Relaxed structures: P3121 BiPO4(0001) on P63/mmc MoSe2(0001)

2 cells of BiPO4(0001) on 8 of MoSe2(0001), with [1-210] along [11-20]; the film is strained by −4.8% and −4.8% in the plane and +2.2% along its normal. The learned potential PET-MAD placed the film on the substrate, for up to three pairs of terminations. DFT then relaxed up to 6 Å on each side of the interface, with the rest of the substrate held and the rest of the film rigid, and the same atoms of each slab alone.

The interface (18 Bi, 32 Mo, 72 O, 18 P and 64 Se atoms), relaxed in r2SCAN+rVV10:
204
Lattice="6.6199 0 0 0 11.466 0 0 0 60.48" pbc="T T F"
Se 1.66 0.955 7.651
Se 4.97 0.955 7.651
Se 0.005 3.822 7.651
Se 3.315 3.822 7.651
Se 1.66 6.688 7.651
Se 4.97 6.688 7.651
Se 0.005 9.555 7.651
Se 3.315 9.555 7.651
Mo 0.003 1.91 9.305
Mo 3.313 1.91 9.305
Mo 1.658 4.777 9.305
Mo 4.968 4.777 9.305
Mo 0.003 7.643 9.305
Mo 3.313 7.643 9.305
Mo 1.658 10.51 9.305
Mo 4.968 10.51 9.305
Se 1.657 0.954 10.954
Se 4.967 0.954 10.954
Se 0.002 3.82 10.954
Se 3.312 3.82 10.954
Se 1.657 6.687 10.954
Se 4.967 6.687 10.954
Se 0.002 9.553 10.954
Se 3.312 9.553 10.954
Se 0 1.911 14.239
Se 3.31 1.911 14.239
Se 1.655 4.777 14.239
Se 4.965 4.777 14.239
Se 0 7.644 14.239
Se 3.31 7.644 14.239
Se 1.655 10.51 14.239
Se 4.965 10.51 14.239
Mo 1.655 0.956 15.899
Mo 4.965 0.956 15.899
Mo 0 3.822 15.899
Mo 3.31 3.822 15.899
Mo 1.655 6.688 15.899
Mo 4.965 6.688 15.899
Mo 0 9.555 15.899
Mo 3.31 9.555 15.899
Se 0 1.911 17.558
Se 3.31 1.911 17.558
Se 1.655 4.777 17.558
Se 4.965 4.777 17.558
Se 0 7.644 17.558
Se 3.31 7.644 17.558
Se 1.655 10.51 17.558
Se 4.965 10.51 17.558
Se 1.655 0.956 20.802
Se 4.965 0.956 20.802
Se 0 3.822 20.802
Se 3.31 3.822 20.802
Se 1.655 6.688 20.802
Se 4.965 6.688 20.802
Se 0 9.555 20.802
Se 3.31 9.555 20.802
Mo 0 1.911 22.461
Mo 3.31 1.911 22.461
Mo 1.655 4.777 22.461
Mo 4.965 4.777 22.461
Mo 0 7.644 22.461
Mo 3.31 7.644 22.461
Mo 1.655 10.51 22.461
Mo 4.965 10.51 22.461
Se 1.655 0.956 24.121
Se 4.965 0.956 24.121
Se 0 3.822 24.121
Se 3.31 3.822 24.121
Se 1.655 6.688 24.121
Se 4.965 6.688 24.121
Se 0 9.555 24.121
Se 3.31 9.555 24.121
Se 0.036 7.618 27.34
Se 0.041 1.906 27.358
Se 3.34 1.905 27.354
Se 1.688 4.752 27.355
Se 5.006 4.762 27.365
Se 3.353 7.628 27.361
Se 1.695 10.499 27.361
Se 4.995 10.493 27.36
Mo 1.692 0.952 29.022
Mo 4.998 0.959 29
Mo 0.039 3.808 29.027
Mo 3.345 3.813 29.018
Mo 1.688 6.662 28.999
Mo 5.016 6.671 29.019
Mo 0.041 9.519 29
Mo 3.341 9.537 29.02
Se 5.021 10.513 30.645
Se 0.028 1.9 30.679
Se 3.353 1.912 30.672
Se 1.693 4.763 30.685
Se 5.003 4.763 30.686
Se 0.06 7.615 30.659
Se 3.337 7.602 30.661
Se 1.669 10.495 30.658
O 1.674 2.491 33.278
O 5.344 8.316 33.32
Bi 3.597 9.71 33.363
O 2.885 0.296 33.476
O 0.148 6.232 33.663
P 2.35 1.566 34.217
P 5.884 7.287 34.333
O 3.558 2.133 35.037
Bi 5.607 1.304 35.132
Bi 2.029 6.562 35.132
O 4.74 6.779 35.229
O 5.983 3.369 35.342
O 2.682 9.008 35.264
O 4.637 10.384 35.276
O 1.382 1.112 35.387
O 0.269 7.949 35.352
O 1.57 4.543 35.714
P 3.577 9.8 36.269
P 0.291 4.019 36.366
O 2.807 10.825 37.049
O 6.16 5.06 37.173
O 5.047 1.127 37.281
O 1.642 6.919 37.348
O 4.165 8.906 37.347
Bi 2.405 1.486 37.437
O 0.694 3.008 37.463
Bi 5.72 7.176 37.459
O 0.648 0.32 37.949
O 3.88 6.082 37.858
P 5.921 0.706 38.516
P 2.565 6.449 38.506
O 2.068 5.253 39.32
O 5.378 10.986 39.32
O 2.653 0.456 39.631
O 5.927 1.842 39.57
Bi 0.273 4.008 39.611
O 5.963 6.189 39.631
O 2.617 7.575 39.57
Bi 3.583 9.74 39.611
O 2.056 2.769 39.884
O 5.366 8.502 39.884
P 2.451 1.543 40.697
P 5.761 7.277 40.697
O 3.688 1.818 41.538
O 0.378 7.551 41.538
Bi 5.669 0.903 41.8
O 1.414 1.139 41.754
O 0.98 4.703 41.847
Bi 2.359 6.636 41.8
O 4.724 6.872 41.754
O 4.29 10.436 41.847
O 5.861 3.077 42.062
O 2.551 8.81 42.062
P 0.102 4.011 42.9
P 3.412 9.745 42.9
O 5.863 4.97 43.713
O 2.553 10.703 43.713
O 4.724 1.153 44.029
Bi 2.366 1.4 43.996
O 0.93 3.291 43.974
O 1.414 6.886 44.029
Bi 5.676 7.133 43.996
O 4.24 9.024 43.974
O 0.39 0.467 44.275
O 3.7 6.2 44.275
P 5.757 0.748 45.091
P 2.447 6.481 45.091
O 2.068 5.253 45.906
O 5.378 10.986 45.906
O 2.653 0.456 46.217
O 5.927 1.842 46.156
Bi 0.273 4.008 46.197
O 5.963 6.189 46.217
O 2.617 7.575 46.156
Bi 3.583 9.74 46.197
O 2.056 2.769 46.47
O 5.366 8.502 46.47
P 2.563 1.579 47.289
P 5.895 7.313 47.265
O 3.904 2.009 47.829
O 0.576 7.63 47.992
Bi 5.663 0.968 48.39
Bi 2.491 6.573 48.37
O 4.03 10.813 48.431
O 1.675 1.181 48.506
O 5.997 3.188 48.472
O 1.147 4.734 48.458
O 4.971 6.884 48.457
O 2.893 8.734 48.5
P 0.237 3.992 49.418
P 3.485 9.782 49.432
O 4.732 1.668 50.342
O 6.03 4.966 50.325
O 4.625 9.261 50.307
O 2.363 10.369 50.298
O 1.652 6.818 50.444
O 0.941 3.15 50.516
Bi 5.719 7.423 50.48
Bi 2.28 0.951 50.801
O 0.081 0.354 51.139
O 3.978 6.349 51.158
P 5.413 1.081 51.643
P 2.511 6.489 51.738
O 2.127 5.006 52.148
O 4.33 0.264 52.292
Bi 0.098 4.234 52.309
O 5.877 2.256 52.582
O 2.303 7.475 52.82

The strained slab of P3121 BiPO4(0001) alone (18 Bi, 72 O and 18 P atoms), relaxed in r2SCAN+rVV10:
108
Lattice="6.6199 0 0 0 11.466 0 0 0 33.6" pbc="T T F"
O 5.375 8.239 7.048
Bi 3.76 9.755 7.042
O 0.912 1.995 7.122
O 2.444 0.007 7.205
O 0.326 6.272 7.388
P 1.975 1.298 7.94
P 6.001 7.268 8.068
O 3.217 2.022 8.472
Bi 5.633 1.435 8.697
O 2.857 8.954 8.835
Bi 2.086 6.54 8.904
O 4.68 10.474 8.915
O 4.902 6.678 8.973
O 0.348 7.988 9.082
O 5.807 3.46 9.188
O 1.157 0.908 9.259
O 1.471 4.532 9.409
P 3.64 9.816 9.904
P 0.241 4.021 10.149
O 2.753 10.772 10.633
O 5.058 1.088 10.989
O 4.251 8.956 10.987
O 6.202 5.047 11.05
O 1.622 6.915 11.094
Bi 2.365 1.416 11.163
O 0.69 2.966 11.176
Bi 5.742 7.177 11.186
O 3.861 6.104 11.556
O 0.663 0.28 11.772
P 5.904 0.7 12.236
P 2.557 6.442 12.243
O 2.061 5.245 13.053
O 5.371 10.979 13.053
O 5.921 1.834 13.303
Bi 0.266 4 13.344
O 2.611 7.567 13.303
Bi 3.576 9.733 13.344
O 2.646 0.448 13.364
O 5.956 6.181 13.364
O 2.049 2.761 13.617
O 5.359 8.494 13.617
P 2.444 1.536 14.43
P 5.754 7.269 14.43
O 3.681 1.81 15.271
O 0.371 7.543 15.271
Bi 5.663 0.895 15.533
O 1.407 1.131 15.487
Bi 2.353 6.628 15.533
O 4.717 6.864 15.487
O 0.973 4.695 15.58
O 4.283 10.428 15.58
O 5.854 3.069 15.794
O 2.544 8.802 15.794
P 0.095 4.004 16.632
P 3.405 9.737 16.632
O 5.856 4.962 17.445
O 2.546 10.695 17.445
Bi 2.359 1.392 17.728
O 0.923 3.283 17.706
Bi 5.669 7.125 17.728
O 4.233 9.016 17.706
O 4.717 1.145 17.761
O 1.407 6.878 17.761
O 0.383 0.459 18.008
O 3.693 6.192 18.008
P 5.75 0.74 18.824
P 2.44 6.473 18.824
O 2.061 5.245 19.639
O 5.371 10.979 19.639
O 2.646 0.448 19.95
O 5.921 1.834 19.889
Bi 0.266 4 19.93
O 5.956 6.181 19.95
O 2.611 7.567 19.889
Bi 3.576 9.733 19.93
O 2.049 2.761 20.203
O 5.359 8.494 20.203
P 2.556 1.571 21.021
P 5.888 7.305 20.997
O 3.897 2.001 21.561
O 0.569 7.623 21.725
Bi 5.657 0.961 22.123
Bi 2.484 6.566 22.103
O 1.668 1.173 22.239
O 5.991 3.181 22.204
O 1.14 4.727 22.191
O 4.964 6.876 22.19
O 2.887 8.726 22.233
O 4.024 10.805 22.164
P 0.23 3.984 23.151
P 3.478 9.774 23.165
O 4.618 9.254 24.04
O 2.357 10.361 24.031
O 4.725 1.66 24.075
O 6.023 4.958 24.057
O 0.934 3.142 24.249
O 1.645 6.81 24.176
Bi 5.712 7.415 24.213
Bi 2.273 0.943 24.533
O 0.074 0.347 24.872
O 3.971 6.342 24.891
P 5.407 1.073 25.375
P 2.505 6.481 25.47
O 2.12 4.999 25.881
O 4.323 0.257 26.024
Bi 0.091 4.226 26.041
O 5.87 2.248 26.315
O 2.297 7.467 26.553
